CrBrCl (P4/nmm)

This crystal was modelled from TiBrCl (P4/nmm; itself a randomly generated crystal) by replacing Ti by Cr.

How was it computed?
VASP relaxed the cell in PBE, with PBE PAW potentials (Cl, Cr_pv, Br), a 500 eV cutoff, Gaussian smearing of 0.1 eV. A copy was also relaxed with the machine-learned potential PET-OMat-S.

Computing times, on virtual CPUs of a shared server
Method | k-points | One run
PBE (VASP) | 8×8×6 | 5.3 min on 1 CPU
TPSS (VASP) | 8×8×6 | 5.4 min on 2 CPUs
PET-OMat-S | n/a | under 1 s on 1 CPU
One run is the wall time to compute the 6-atom cell from scratch, at fixed geometry with those k-points, plus any analysis of its bands, orbitals and charges, which differs between methods.

A machine-learned potential finds that this structure, once disturbed, distorts and gains at least 377 meV per atom. The density of states is a broadened average over interpolated bands, and can be 20% or more from the value at the Fermi level itself. PBE often misses the gap of magnetic compounds like this one. The formation energy's elemental references include the Br2 molecule. Bulk CrBrCl was computed with parallel spins. At its relaxed geometry under PBE, the lower of two antiparallel starts ends about 50 meV per magnetic atom higher, and no other order was tried.

Where are the atoms?
The crystal is tetragonal (P4/nmm). Its primitive cell in POSCAR format:
CrBrCl
1.0
4.6018 0 0
0 4.6018 0
0 0 6.5035
Cl Cr Br
2 2 2
Direct
0.5 0.5 0.5
0 0 0.5
0.5 0 0.262
0 0.5 0.738
0.5 0.5 0
0 0 0

What does the calculation predict?
Property | Method and value
Formation energy (eV/atom) | PBE gives −0.422, PET-OMat-S gives −0.539
Spin moment per atom (μB) | PBE gives 1.33
Volume per atom (Å³) | PBE gives 22.95, PET-OMat-S gives 22.76
Density of states at E_F (states/eV per atom) | PBE gives 1.40

It has no band gap in PBE, and the states at the Fermi level are mainly Cr d. Local-orbital PBE in the program SIESTA disagrees on the formation energy, giving −0.731 eV/atom.

What is known of its stability?
At 0 K, PBE finds it unstable, with imaginary vibration at the zone centre (down to 153i cm⁻¹).